Relaxed structures from a DFT study of an adlayer of CHC on Ru(10-11)

They can include metastable forms and reference structures, such as a clean host or a free molecule. Learned potentials proposed many of the starting structures, and made any amorphous part.

A slab (C14H7Ru56), relaxed in rev-vdW-DF2 with the first 28 atoms held:
77
Lattice="9.7555 0 0 -4.8777 9.4871 0 0 0 25" pbc="T T F"
Ru 3.493 0 6
Ru 8.371 1.355 6
Ru 3.493 2.711 6
Ru -1.385 4.066 6
Ru 3.493 5.421 6
Ru -1.385 6.777 6
Ru 3.493 8.132 6
Ru 0.866 0 6.343
Ru 5.743 1.355 6.343
Ru 0.866 2.711 6.343
Ru 5.744 4.066 6.343
Ru 0.866 5.421 6.343
Ru 5.744 6.777 6.343
Ru 0.866 8.132 6.343
Ru 7.241 0 8.058
Ru 2.363 1.355 8.058
Ru 7.241 2.711 8.058
Ru 2.363 4.066 8.058
Ru -2.515 5.421 8.058
Ru 2.363 6.777 8.058
Ru -2.515 8.132 8.058
Ru 4.614 0 8.401
Ru -0.264 1.355 8.401
Ru 4.614 2.711 8.401
Ru -0.264 4.066 8.401
Ru 4.614 5.421 8.401
Ru -0.264 6.777 8.401
Ru 4.614 8.132 8.401
Ru 1.244 0.005 10.106
Ru 6.12 1.362 10.128
Ru 1.237 2.721 10.099
Ru 6.127 4.072 10.076
Ru 1.25 5.423 10.076
Ru 6.115 6.775 10.098
Ru 1.242 8.133 10.129
Ru 8.376 0.003 10.461
Ru 3.488 1.367 10.461
Ru -1.393 2.723 10.457
Ru 3.508 4.069 10.458
Ru -1.369 5.424 10.459
Ru 3.484 6.769 10.458
Ru -1.39 8.125 10.461
Ru 0.109 1.332 12.245
Ru 0.134 4.089 12.238
Ru 5.012 5.406 12.237
Ru 4.986 8.165 12.244
Ru 4.985 0.006 12.254
Ru 4.999 2.716 12.261
Ru 0.123 6.78 12.261
Ru 2.383 2.685 12.516
Ru 7.264 4.054 12.517
Ru 2.388 5.445 12.514
Ru -2.493 6.81 12.516
Ru 2.357 0.004 12.605
Ru 7.24 1.352 12.593
Ru 2.362 8.142 12.595
C 4.013 1.352 13.424
C -0.812 2.7 13.392
C 3.538 4.065 13.428
C -1.34 5.431 13.431
C 4.069 6.797 13.393
C -0.864 8.144 13.422
C 8.901 0.005 13.453
C 4.827 4.071 13.902
C -0.05 5.424 13.903
C 7.693 0.005 14.121
C 2.826 1.405 14.113
C 7.753 2.756 14.076
C 2.877 6.74 14.078
C -2.051 8.091 14.112
H 5.269 4.08 14.897
H 0.394 5.412 14.898
H 7.464 2.796 15.128
H 2.59 6.696 15.13
H 7.39 0.007 15.169
H 2.517 1.437 15.157
H -2.358 8.057 15.157

A slab (C14H7Ru56), relaxed in rev-vdW-DF2 with the first 28 atoms held:
77
Lattice="9.7555 0 0 -4.8777 9.4871 0 0 0 25" pbc="T T F"
Ru 3.493 0 6
Ru 8.371 1.355 6
Ru 3.493 2.711 6
Ru -1.385 4.066 6
Ru 3.493 5.421 6
Ru -1.385 6.777 6
Ru 3.493 8.132 6
Ru 0.866 0 6.343
Ru 5.743 1.355 6.343
Ru 0.866 2.711 6.343
Ru 5.744 4.066 6.343
Ru 0.866 5.421 6.343
Ru 5.744 6.777 6.343
Ru 0.866 8.132 6.343
Ru 7.241 0 8.058
Ru 2.363 1.355 8.058
Ru 7.241 2.711 8.058
Ru 2.363 4.066 8.058
Ru -2.515 5.421 8.058
Ru 2.363 6.777 8.058
Ru -2.515 8.132 8.058
Ru 4.614 0 8.401
Ru -0.264 1.355 8.401
Ru 4.614 2.711 8.401
Ru -0.264 4.066 8.401
Ru 4.614 5.421 8.401
Ru -0.264 6.777 8.401
Ru 4.614 8.132 8.401
Ru 6.112 1.365 10.126
Ru 1.231 2.72 10.102
Ru 6.118 4.075 10.096
Ru 1.241 5.425 10.06
Ru 6.119 6.776 10.095
Ru 1.232 8.13 10.103
Ru -3.643 9.485 10.126
Ru 3.485 1.366 10.463
Ru -1.399 2.722 10.46
Ru 3.49 4.082 10.466
Ru -1.373 5.424 10.458
Ru 3.489 6.766 10.465
Ru -1.399 8.126 10.461
Ru 3.484 9.481 10.462
Ru 4.987 0.029 12.241
Ru 0.109 1.336 12.24
Ru 0.134 4.072 12.234
Ru 0.133 6.776 12.234
Ru 5.002 2.709 12.254
Ru 5.039 5.425 12.289
Ru 5.002 8.142 12.252
Ru 2.382 2.685 12.527
Ru 7.275 4.052 12.534
Ru 2.394 5.427 12.486
Ru -2.48 6.8 12.533
Ru 2.383 8.165 12.528
Ru 2.366 0.012 12.614
Ru 7.245 1.35 12.612
C 8.893 0.014 13.429
C 4.018 1.35 13.431
C -0.806 2.693 13.408
C 3.518 4.069 13.446
C -1.288 5.425 13.429
C 3.52 6.782 13.448
C -0.803 8.158 13.409
C 4.821 4.026 13.89
C 0.004 5.425 13.894
C 4.825 6.825 13.89
C 2.834 1.406 14.124
C 7.762 2.753 14.096
C -1.992 8.098 14.096
C 2.833 9.446 14.124
H 5.271 4.011 14.884
H 0.465 5.424 14.881
H 5.274 6.837 14.884
H 7.474 2.8 15.148
H -2.279 8.048 15.148
H 2.529 1.449 15.169
H 2.529 9.402 15.17

A slab (C16H8Ru56), relaxed in rev-vdW-DF2 with the first 28 atoms held:
80
Lattice="9.7555 0 0 -4.8777 9.4871 0 0 0 25" pbc="T T F"
Ru 3.493 0 6
Ru 8.371 1.355 6
Ru 3.493 2.711 6
Ru -1.385 4.066 6
Ru 3.493 5.421 6
Ru -1.385 6.777 6
Ru 3.493 8.132 6
Ru 0.866 0 6.343
Ru 5.743 1.355 6.343
Ru 0.866 2.711 6.343
Ru 5.744 4.066 6.343
Ru 0.866 5.421 6.343
Ru 5.744 6.777 6.343
Ru 0.866 8.132 6.343
Ru 7.241 0 8.058
Ru 2.363 1.355 8.058
Ru 7.241 2.711 8.058
Ru 2.363 4.066 8.058
Ru -2.515 5.421 8.058
Ru 2.363 6.777 8.058
Ru -2.515 8.132 8.058
Ru 4.614 0 8.401
Ru -0.264 1.355 8.401
Ru 4.614 2.711 8.401
Ru -0.264 4.066 8.401
Ru 4.614 5.421 8.401
Ru -0.264 6.777 8.401
Ru 4.614 8.132 8.401
Ru 1.25 0.002 10.115
Ru 6.12 1.359 10.105
Ru 1.238 2.72 10.129
Ru 6.108 4.076 10.095
Ru 1.25 5.428 10.076
Ru 6.117 6.785 10.088
Ru 1.246 8.134 10.126
Ru 8.363 0.009 10.449
Ru 3.484 1.366 10.446
Ru -1.406 2.743 10.439
Ru -1.389 8.121 10.448
Ru 3.477 4.08 10.453
Ru -1.38 5.431 10.454
Ru 3.485 6.77 10.454
Ru 4.943 0.041 12.233
Ru 0.124 1.411 12.195
Ru 4.982 2.704 12.218
Ru 0.124 4.091 12.235
Ru 5.017 5.414 12.208
Ru 0.127 6.725 12.208
Ru 5.004 8.073 12.235
Ru 7.276 4.024 12.528
Ru 2.404 5.406 12.523
Ru -2.477 6.793 12.534
Ru 2.368 2.714 12.612
Ru 2.305 0.003 12.74
Ru 7.27 1.359 12.652
Ru 2.41 8.14 12.725
C 8.766 0.021 13.292
C -0.904 8.089 13.309
C 3.951 1.44 13.397
C -0.87 2.745 13.385
C 4.098 4.043 13.396
C -1.33 5.408 13.438
C 3.633 6.737 13.448
C 0.256 0.098 13.882
C 6.238 0.105 13.872
C -0.033 5.422 13.897
C 4.928 6.668 13.895
C 2.907 4.121 14.081
C -1.985 8.058 14.141
C 2.83 1.394 14.179
C 7.757 2.739 14.154
C 1.627 8.545 14.62
H 0.518 0.149 14.944
H 0.422 5.409 14.887
H 5.396 6.687 14.877
H 2.627 4.157 15.136
H 2.589 1.421 15.243
H 7.489 2.757 15.209
H -2.182 7.982 15.212
H 1.573 8.077 15.595

A slab (C16H8Ru56), relaxed in rev-vdW-DF2 with the first 28 atoms held:
80
Lattice="9.7555 0 0 -4.8777 9.4871 0 0 0 25" pbc="T T F"
Ru 3.493 0 6
Ru 8.371 1.355 6
Ru 3.493 2.711 6
Ru -1.385 4.066 6
Ru 3.493 5.421 6
Ru -1.385 6.777 6
Ru 3.493 8.132 6
Ru 0.866 0 6.343
Ru 5.743 1.355 6.343
Ru 0.866 2.711 6.343
Ru 5.744 4.066 6.343
Ru 0.866 5.421 6.343
Ru 5.744 6.777 6.343
Ru 0.866 8.132 6.343
Ru 7.241 0 8.058
Ru 2.363 1.355 8.058
Ru 7.241 2.711 8.058
Ru 2.363 4.066 8.058
Ru -2.515 5.421 8.058
Ru 2.363 6.777 8.058
Ru -2.515 8.132 8.058
Ru 4.614 0 8.401
Ru -0.264 1.355 8.401
Ru 4.614 2.711 8.401
Ru -0.264 4.066 8.401
Ru 4.614 5.421 8.401
Ru -0.264 6.777 8.401
Ru 4.614 8.132 8.401
Ru 1.259 0 10.108
Ru 6.128 1.361 10.104
Ru 1.245 2.713 10.108
Ru 6.127 4.076 10.115
Ru 1.244 5.428 10.077
Ru 6.131 6.783 10.117
Ru 1.254 8.14 10.106
Ru 8.372 0.009 10.446
Ru 3.488 1.365 10.443
Ru -1.394 2.735 10.437
Ru 3.488 4.078 10.45
Ru 3.489 6.77 10.446
Ru -1.38 8.129 10.449
Ru -1.384 5.433 10.457
Ru 4.935 0.038 12.229
Ru 0.122 1.416 12.194
Ru 4.979 2.729 12.229
Ru 0.106 4.073 12.228
Ru 5.007 5.411 12.231
Ru 0.107 6.739 12.22
Ru 5.007 8.062 12.242
Ru 2.392 5.398 12.499
Ru 7.263 1.345 12.634
Ru 2.357 2.731 12.591
Ru 7.247 4.037 12.594
Ru -2.51 6.763 12.616
Ru 2.307 0.011 12.695
Ru 2.396 8.134 12.682
C 8.74 0.022 13.267
C -0.905 8.079 13.332
C 3.948 1.444 13.383
C -0.852 2.752 13.407
C 4.037 4.053 13.41
C 3.606 6.73 13.429
C -0.75 5.409 13.459
C 0.226 0.075 13.863
C 6.232 0.091 13.859
C 4.891 6.675 13.907
C 2.813 1.4 14.145
C 7.747 2.686 14.142
C 2.845 4.131 14.094
C -1.983 5.398 14.087
C -2.014 8.115 14.133
C 1.597 8.506 14.579
H 0.502 0.102 14.922
H 5.327 6.696 14.906
H 2.544 4.152 15.141
H -2.286 5.396 15.138
H 2.558 1.417 15.206
H 7.476 2.675 15.197
H -2.226 8.086 15.204
H 1.506 7.988 15.526

A slab (C16H8Ru56), relaxed in rev-vdW-DF2 with the first 28 atoms held:
80
Lattice="9.7555 0 0 -4.8777 9.4871 0 0 0 25" pbc="T T F"
Ru 3.493 0 6
Ru 8.371 1.355 6
Ru 3.493 2.711 6
Ru -1.385 4.066 6
Ru 3.493 5.421 6
Ru -1.385 6.777 6
Ru 3.493 8.132 6
Ru 0.866 0 6.343
Ru 5.743 1.355 6.343
Ru 0.866 2.711 6.343
Ru 5.744 4.066 6.343
Ru 0.866 5.421 6.343
Ru 5.744 6.777 6.343
Ru 0.866 8.132 6.343
Ru 7.241 0 8.058
Ru 2.363 1.355 8.058
Ru 7.241 2.711 8.058
Ru 2.363 4.066 8.058
Ru -2.515 5.421 8.058
Ru 2.363 6.777 8.058
Ru -2.515 8.132 8.058
Ru 4.614 0 8.401
Ru -0.264 1.355 8.401
Ru 4.614 2.711 8.401
Ru -0.264 4.066 8.401
Ru 4.614 5.421 8.401
Ru -0.264 6.777 8.401
Ru 4.614 8.132 8.401
Ru 1.228 0.01 10.107
Ru 6.113 1.367 10.095
Ru 1.24 2.717 10.065
Ru 6.11 4.069 10.108
Ru 1.241 5.422 10.131
Ru 6.119 6.774 10.114
Ru 1.231 8.143 10.122
Ru 8.344 0.03 10.44
Ru 3.476 6.786 10.446
Ru -1.403 8.15 10.444
Ru 3.481 1.372 10.461
Ru -1.384 2.72 10.454
Ru 3.47 4.047 10.461
Ru -1.393 5.411 10.451
Ru 5.002 0.013 12.215
Ru 0.135 1.385 12.211
Ru 0.122 4.028 12.208
Ru 5.002 5.377 12.232
Ru 0.063 6.816 12.233
Ru 4.998 8.159 12.175
Ru 5.043 2.682 12.265
Ru 7.294 1.319 12.543
Ru 2.415 2.72 12.5
Ru -2.485 9.462 12.532
Ru 7.286 4.088 12.555
Ru 2.407 5.423 12.742
Ru 2.398 8.124 12.658
Ru -2.576 6.786 12.77
C -0.904 5.382 13.326
C 3.893 6.794 13.306
C 8.936 0.026 13.364
C -1.29 2.704 13.443
C -0.943 8.203 13.365
C 3.511 1.357 13.457
C 3.62 4.015 13.474
C 4.828 1.287 13.872
C 0.012 2.709 13.891
C 4.932 4.014 13.887
C 1.357 6.88 13.879
C 5.141 6.881 13.893
C 7.811 0.016 14.138
C -1.976 5.355 14.168
C -2.031 8.226 14.184
C 1.62 5.833 14.63
H 5.292 1.279 14.859
H 0.48 2.694 14.874
H 5.403 4.055 14.869
H 5.397 6.953 14.956
H 7.566 0.05 15.2
H -2.167 5.272 15.24
H -2.259 8.293 15.248
H 1.547 5.357 15.601

A slab (C16H8Ru56), relaxed in rev-vdW-DF2 with the first 28 atoms held:
80
Lattice="9.7555 0 0 -4.8777 9.4871 0 0 0 25" pbc="T T F"
Ru 3.493 0 6
Ru 8.371 1.355 6
Ru 3.493 2.711 6
Ru -1.385 4.066 6
Ru 3.493 5.421 6
Ru -1.385 6.777 6
Ru 3.493 8.132 6
Ru 0.866 0 6.343
Ru 5.743 1.355 6.343
Ru 0.866 2.711 6.343
Ru 5.744 4.066 6.343
Ru 0.866 5.421 6.343
Ru 5.744 6.777 6.343
Ru 0.866 8.132 6.343
Ru 7.241 0 8.058
Ru 2.363 1.355 8.058
Ru 7.241 2.711 8.058
Ru 2.363 4.066 8.058
Ru -2.515 5.421 8.058
Ru 2.363 6.777 8.058
Ru -2.515 8.132 8.058
Ru 4.614 0 8.401
Ru -0.264 1.355 8.401
Ru 4.614 2.711 8.401
Ru -0.264 4.066 8.401
Ru 4.614 5.421 8.401
Ru -0.264 6.777 8.401
Ru 4.614 8.132 8.401
Ru 1.243 0.002 10.069
Ru 6.143 1.362 10.102
Ru 1.233 2.716 10.084
Ru 1.251 5.424 10.094
Ru 6.121 6.779 10.098
Ru 1.244 8.142 10.126
Ru 6.136 4.069 10.152
Ru 3.504 1.362 10.448
Ru 3.485 4.049 10.441
Ru -1.386 5.439 10.447
Ru 3.485 6.784 10.443
Ru -1.398 8.161 10.434
Ru 8.366 0.007 10.456
Ru 8.36 2.701 10.454
Ru 5.007 0.044 12.238
Ru 0.123 1.323 12.195
Ru 4.996 2.666 12.226
Ru 0.086 4.062 12.224
Ru 4.926 5.451 12.208
Ru 0.115 6.799 12.201
Ru 4.98 8.136 12.212
Ru 2.386 2.725 12.51
Ru -2.487 9.457 12.511
Ru 7.265 1.369 12.626
Ru -2.494 6.782 12.629
Ru 2.364 8.125 12.583
Ru 2.29 5.414 12.723
Ru 7.228 4.07 12.906
C 3.926 4.01 13.306
C -1.021 5.44 13.341
C 3.528 1.352 13.431
C -0.682 2.638 13.425
C 3.93 6.865 13.368
C -0.862 8.169 13.361
C 4.126 9.474 13.424
C 4.822 1.364 13.907
C 0.232 5.471 13.912
C 6.158 5.654 13.868
C 2.844 3.978 14.138
C -1.995 8.167 14.123
C 2.903 9.475 14.075
C 7.924 2.618 14.182
C 2.817 6.807 14.159
C 6.349 4.648 14.689
H 5.252 1.356 14.91
H 0.527 5.481 14.966
H 2.623 9.466 15.132
H 2.631 3.919 15.206
H 2.582 6.837 15.224
H -2.265 8.181 15.178
H 7.754 2.495 15.252
H 6.231 4.256 15.692

A slab (C18H9Ru56), relaxed in rev-vdW-DF2 with the first 28 atoms held:
83
Lattice="9.7555 0 0 -4.8777 9.4871 0 0 0 25" pbc="T T F"
Ru 3.493 0 6
Ru 8.371 1.355 6
Ru 3.493 2.711 6
Ru -1.385 4.066 6
Ru 3.493 5.421 6
Ru -1.385 6.777 6
Ru 3.493 8.132 6
Ru 0.866 0 6.343
Ru 5.743 1.355 6.343
Ru 0.866 2.711 6.343
Ru 5.744 4.066 6.343
Ru 0.866 5.421 6.343
Ru 5.744 6.777 6.343
Ru 0.866 8.132 6.343
Ru 7.241 0 8.058
Ru 2.363 1.355 8.058
Ru 7.241 2.711 8.058
Ru 2.363 4.066 8.058
Ru -2.515 5.421 8.058
Ru 2.363 6.777 8.058
Ru -2.515 8.132 8.058
Ru 4.614 0 8.401
Ru -0.264 1.355 8.401
Ru 4.614 2.711 8.401
Ru -0.264 4.066 8.401
Ru 4.614 5.421 8.401
Ru -0.264 6.777 8.401
Ru 4.614 8.132 8.401
Ru 1.236 0.002 10.081
Ru 6.124 1.353 10.11
Ru 1.254 2.721 10.102
Ru 6.123 4.069 10.107
Ru 1.236 5.431 10.132
Ru 6.127 6.775 10.108
Ru 1.251 8.126 10.112
Ru 3.481 1.348 10.431
Ru -1.386 2.703 10.444
Ru 3.488 4.077 10.444
Ru 3.477 9.47 10.434
Ru -1.419 5.435 10.454
Ru 3.486 6.771 10.453
Ru -1.398 8.141 10.456
Ru 5.014 0 12.189
Ru 0.13 1.314 12.171
Ru 4.943 2.701 12.221
Ru 0.138 4.136 12.217
Ru 4.96 5.447 12.199
Ru 4.976 8.134 12.192
Ru 0.131 6.815 12.279
Ru 2.408 0.04 12.491
Ru 7.28 1.388 12.636
Ru 2.374 8.169 12.643
Ru 2.307 2.706 12.743
Ru 7.293 4.076 12.689
Ru 2.364 5.434 12.661
Ru -2.508 6.803 12.673
C 3.928 1.313 13.333
C -0.99 2.698 13.267
C 3.981 4.131 13.36
C -1.185 5.449 13.418
C 4.113 6.796 13.419
C -1.223 8.182 13.372
C 4.1 9.466 13.401
C 0.254 2.628 13.864
C 6.246 2.632 13.854
C 0.096 5.455 13.909
C 0.044 8.255 13.894
C 7.822 0.055 14.135
C 2.927 6.809 14.117
C 2.845 1.254 14.156
C 2.886 4.086 14.177
C 6.465 3.727 14.552
C -3.087 6.916 14.603
H 0.506 2.574 14.928
H 0.505 5.439 14.92
H 0.44 8.259 14.91
H 7.573 0.061 15.197
H 2.608 1.159 15.216
H 2.686 4.127 15.25
H 2.68 6.817 15.182
H 6.33 4.332 15.442
C -3.311 7.003 15.806
H -3.56 7.098 16.843

A slab (C18H9Ru56), relaxed in rev-vdW-DF2 with the first 28 atoms held:
83
Lattice="9.7555 0 0 -4.8777 9.4871 0 0 0 25" pbc="T T F"
Ru 3.493 0 6
Ru 8.371 1.355 6
Ru 3.493 2.711 6
Ru -1.385 4.066 6
Ru 3.493 5.421 6
Ru -1.385 6.777 6
Ru 3.493 8.132 6
Ru 0.866 0 6.343
Ru 5.743 1.355 6.343
Ru 0.866 2.711 6.343
Ru 5.744 4.066 6.343
Ru 0.866 5.421 6.343
Ru 5.744 6.777 6.343
Ru 0.866 8.132 6.343
Ru 7.241 0 8.058
Ru 2.363 1.355 8.058
Ru 7.241 2.711 8.058
Ru 2.363 4.066 8.058
Ru -2.515 5.421 8.058
Ru 2.363 6.777 8.058
Ru -2.515 8.132 8.058
Ru 4.614 0 8.401
Ru -0.264 1.355 8.401
Ru 4.614 2.711 8.401
Ru -0.264 4.066 8.401
Ru 4.614 5.421 8.401
Ru -0.264 6.777 8.401
Ru 4.614 8.132 8.401
Ru 1.248 0.001 10.121
Ru 6.113 1.366 10.099
Ru 1.243 2.712 10.084
Ru 6.114 4.074 10.084
Ru 1.248 5.422 10.124
Ru 6.104 6.776 10.138
Ru 1.247 8.136 10.108
Ru 3.48 1.369 10.436
Ru -1.396 2.733 10.437
Ru -1.404 5.423 10.447
Ru -1.392 8.126 10.441
Ru 8.362 0.021 10.459
Ru 3.479 4.065 10.462
Ru 3.455 6.769 10.459
Ru 4.952 0.005 12.221
Ru 0.15 1.45 12.202
Ru 5.025 2.73 12.187
Ru 0.122 4.065 12.174
Ru 0.086 6.778 12.187
Ru 5.024 8.052 12.224
Ru 5.012 5.404 12.285
Ru 2.422 2.683 12.507
Ru 7.281 4.075 12.537
Ru 7.299 1.328 12.601
Ru 2.324 0.004 12.743
Ru 2.379 5.423 12.693
Ru -2.502 6.768 12.679
Ru 2.413 8.132 12.702
C 8.773 0.044 13.251
C 3.97 1.405 13.328
C 3.657 4.035 13.391
C -0.761 5.426 13.383
C 3.7 6.766 13.437
C -0.884 8.077 13.38
C -1.352 2.709 13.494
C 0.267 0.024 13.84
C 6.253 0.114 13.848
C -0.028 2.811 13.856
C 4.931 3.955 13.891
C 4.982 6.755 13.924
C -1.923 5.351 14.105
C 2.886 1.45 14.15
C -1.982 8.118 14.192
C 1.804 5.337 14.623
C 1.619 8.52 14.563
H 0.493 2.878 14.812
H 0.514 0.026 14.907
H 5.367 3.951 14.889
H 5.396 6.77 14.933
H 2.665 1.549 15.214
H -2.167 5.292 15.168
H -2.188 8.089 15.264
H 1.511 7.956 15.483
C 1.575 5.253 15.826
H 1.334 5.189 16.868

A slab (C18H9Ru56), relaxed in rev-vdW-DF2 with the first 28 atoms held:
83
Lattice="9.7555 0 0 -4.8777 9.4871 0 0 0 25" pbc="T T F"
Ru 3.493 0 6
Ru 8.371 1.355 6
Ru 3.493 2.711 6
Ru -1.385 4.066 6
Ru 3.493 5.421 6
Ru -1.385 6.777 6
Ru 3.493 8.132 6
Ru 0.866 0 6.343
Ru 5.743 1.355 6.343
Ru 0.866 2.711 6.343
Ru 5.744 4.066 6.343
Ru 0.866 5.421 6.343
Ru 5.744 6.777 6.343
Ru 0.866 8.132 6.343
Ru 7.241 0 8.058
Ru 2.363 1.355 8.058
Ru 7.241 2.711 8.058
Ru 2.363 4.066 8.058
Ru -2.515 5.421 8.058
Ru 2.363 6.777 8.058
Ru -2.515 8.132 8.058
Ru 4.614 0 8.401
Ru -0.264 1.355 8.401
Ru 4.614 2.711 8.401
Ru -0.264 4.066 8.401
Ru 4.614 5.421 8.401
Ru -0.264 6.777 8.401
Ru 4.614 8.132 8.401
Ru 1.237 0.002 10.087
Ru 6.114 1.363 10.089
Ru 1.244 2.713 10.117
Ru 6.124 4.069 10.122
Ru 1.235 5.433 10.085
Ru 6.112 6.784 10.13
Ru 1.245 8.14 10.118
Ru 3.478 1.346 10.444
Ru 8.362 2.702 10.445
Ru -1.396 5.43 10.439
Ru 3.462 6.792 10.444
Ru -1.402 8.143 10.447
Ru 8.356 0.012 10.457
Ru 3.478 4.083 10.463
Ru 5.003 0.012 12.173
Ru 0.138 1.328 12.179
Ru 5.021 2.625 12.22
Ru 0.079 4.098 12.226
Ru 5.037 5.507 12.203
Ru 0.095 6.769 12.188
Ru 5.007 8.153 12.285
Ru 7.3 1.379 12.53
Ru -2.47 9.476 12.539
Ru 2.432 5.395 12.585
Ru 2.415 2.71 12.718
Ru 7.203 4.061 12.743
Ru -2.503 6.783 12.658
Ru 2.369 8.121 12.685
C -0.893 2.683 13.314
C 3.898 4.087 13.253
C 8.532 0.02 13.403
C -0.878 5.498 13.398
C 3.631 6.75 13.447
C -0.778 8.122 13.361
C 3.641 1.319 13.455
C 5.149 4.057 13.84
C 1.364 4.176 13.848
C 0.055 0.103 13.892
C 4.94 1.233 13.883
C 4.926 6.787 13.904
C -1.93 8.198 14.098
C 7.789 2.627 14.151
C -1.993 5.446 14.186
C 1.707 3.182 14.634
C 1.768 8.128 14.607
H 5.442 1.149 14.847
H 0.494 0.107 14.89
H 5.396 4.042 14.908
H 5.356 6.769 14.905
H 7.582 2.531 15.218
H -2.163 8.231 15.165
H -2.212 5.48 15.256
H 1.812 2.814 15.648
C 1.517 8.156 15.807
H 1.251 8.141 16.844

A slab (C20H10Ru56), relaxed in rev-vdW-DF2 with the first 28 atoms held:
86
Lattice="9.7555 0 0 -4.8777 9.4871 0 0 0 25" pbc="T T F"
Ru 3.493 0 6
Ru 8.371 1.355 6
Ru 3.493 2.711 6
Ru -1.385 4.066 6
Ru 3.493 5.421 6
Ru -1.385 6.777 6
Ru 3.493 8.132 6
Ru 0.866 0 6.343
Ru 5.743 1.355 6.343
Ru 0.866 2.711 6.343
Ru 5.744 4.066 6.343
Ru 0.866 5.421 6.343
Ru 5.744 6.777 6.343
Ru 0.866 8.132 6.343
Ru 7.241 0 8.058
Ru 2.363 1.355 8.058
Ru 7.241 2.711 8.058
Ru 2.363 4.066 8.058
Ru -2.515 5.421 8.058
Ru 2.363 6.777 8.058
Ru -2.515 8.132 8.058
Ru 4.614 0 8.401
Ru -0.264 1.355 8.401
Ru 4.614 2.711 8.401
Ru -0.264 4.066 8.401
Ru 4.614 5.421 8.401
Ru -0.264 6.777 8.401
Ru 4.614 8.132 8.401
Ru 1.241 0.002 10.102
Ru 6.123 1.376 10.13
Ru 1.245 2.696 10.129
Ru 6.12 4.068 10.102
Ru 1.229 5.424 10.08
Ru 6.13 6.781 10.114
Ru 1.23 8.136 10.083
Ru 3.469 1.341 10.442
Ru 8.347 2.727 10.439
Ru 3.458 4.08 10.44
Ru -1.398 5.424 10.441
Ru -1.395 8.129 10.441
Ru 3.453 9.476 10.442
Ru 3.465 6.777 10.46
Ru 4.962 0.012 12.166
Ru 0.073 1.354 12.2
Ru 4.952 2.721 12.204
Ru 0.084 4.061 12.163
Ru 5.05 5.363 12.182
Ru 0.124 6.779 12.239
Ru 5.048 8.196 12.183
Ru 2.455 5.449 12.57
Ru 2.454 8.117 12.576
Ru 2.35 0.032 12.669
Ru 7.231 4.043 12.668
Ru -2.529 6.782 12.69
Ru 7.185 1.314 12.805
Ru 2.305 2.767 12.805
C -0.873 5.378 13.337
C 3.852 6.781 13.251
C -0.872 8.184 13.337
C 4.069 1.347 13.354
C -0.801 2.73 13.357
C 3.732 4.084 13.384
C 3.733 9.48 13.386
C 5.116 6.779 13.811
C 0.134 0.072 13.884
C 5.009 4.005 13.886
C 1.275 6.783 13.906
C -1.974 5.41 14.144
C -1.973 8.153 14.144
C 2.974 1.345 14.164
C 7.858 2.733 14.166
C 6.357 0.784 14.558
C 1.485 3.302 14.561
H 0.518 0.13 14.904
H 5.393 3.948 14.907
H 5.403 6.777 14.867
C 1.618 6.822 15.107
H 2.8 1.308 15.237
H 7.681 2.77 15.238
H -2.172 5.389 15.218
H -2.17 8.172 15.218
C 6.017 0.532 15.711
C 1.15 3.557 15.715
H 2.042 6.841 16.091
H 5.636 0.276 16.678
H 0.782 3.819 16.686

A slab (C20H10Ru56), relaxed in rev-vdW-DF2 with the first 28 atoms held:
86
Lattice="9.7555 0 0 -4.8777 9.4871 0 0 0 25" pbc="T T F"
Ru 3.493 0 6
Ru 8.371 1.355 6
Ru 3.493 2.711 6
Ru -1.385 4.066 6
Ru 3.493 5.421 6
Ru -1.385 6.777 6
Ru 3.493 8.132 6
Ru 0.866 0 6.343
Ru 5.743 1.355 6.343
Ru 0.866 2.711 6.343
Ru 5.744 4.066 6.343
Ru 0.866 5.421 6.343
Ru 5.744 6.777 6.343
Ru 0.866 8.132 6.343
Ru 7.241 0 8.058
Ru 2.363 1.355 8.058
Ru 7.241 2.711 8.058
Ru 2.363 4.066 8.058
Ru -2.515 5.421 8.058
Ru 2.363 6.777 8.058
Ru -2.515 8.132 8.058
Ru 4.614 0 8.401
Ru -0.264 1.355 8.401
Ru 4.614 2.711 8.401
Ru -0.264 4.066 8.401
Ru 4.614 5.421 8.401
Ru -0.264 6.777 8.401
Ru 4.614 8.132 8.401
Ru 1.251 0.003 10.095
Ru 6.124 1.373 10.124
Ru 1.249 2.7 10.13
Ru 6.119 4.071 10.107
Ru 1.242 5.423 10.093
Ru 6.132 6.78 10.11
Ru 1.236 8.136 10.081
Ru 8.336 0.004 10.429
Ru 3.472 1.34 10.444
Ru 8.347 2.735 10.434
Ru 3.461 4.067 10.447
Ru -1.394 5.425 10.444
Ru -1.396 8.132 10.438
Ru 3.476 6.782 10.46
Ru 4.964 0.006 12.164
Ru 0.078 1.367 12.185
Ru 4.957 2.715 12.202
Ru 0.082 4.06 12.161
Ru 5.05 5.333 12.184
Ru 0.106 6.79 12.232
Ru 5.052 8.217 12.153
Ru 2.468 8.114 12.58
Ru 2.347 0.028 12.684
Ru 7.235 4.038 12.677
Ru 2.469 5.443 12.659
Ru -2.546 6.777 12.72
Ru 7.195 1.302 12.793
Ru 2.311 2.767 12.829
C 3.924 6.802 13.214
C -0.868 5.376 13.34
C -0.889 8.189 13.336
C 4.088 1.337 13.352
C -0.803 2.73 13.355
C 3.763 4.065 13.413
C 3.761 9.481 13.368
C 1.321 6.811 13.814
C 5.182 6.786 13.802
C 0.163 0.092 13.872
C 5.044 3.974 13.903
C 2.999 1.336 14.17
C 7.855 2.712 14.162
C -1.963 5.402 14.156
C -1.977 8.152 14.16
C 6.39 0.692 14.534
C 1.456 3.209 14.588
C 1.939 6.083 14.689
H 0.525 0.167 14.9
H 5.436 3.898 14.919
H 5.407 6.796 14.876
H 2.842 1.286 15.245
H 7.674 2.738 15.235
H -2.157 5.37 15.23
H -2.166 8.178 15.235
C 6.084 0.387 15.685
C 1.079 3.413 15.742
H 2.349 5.907 15.672
H 5.733 0.07 16.645
H 0.672 3.608 16.713
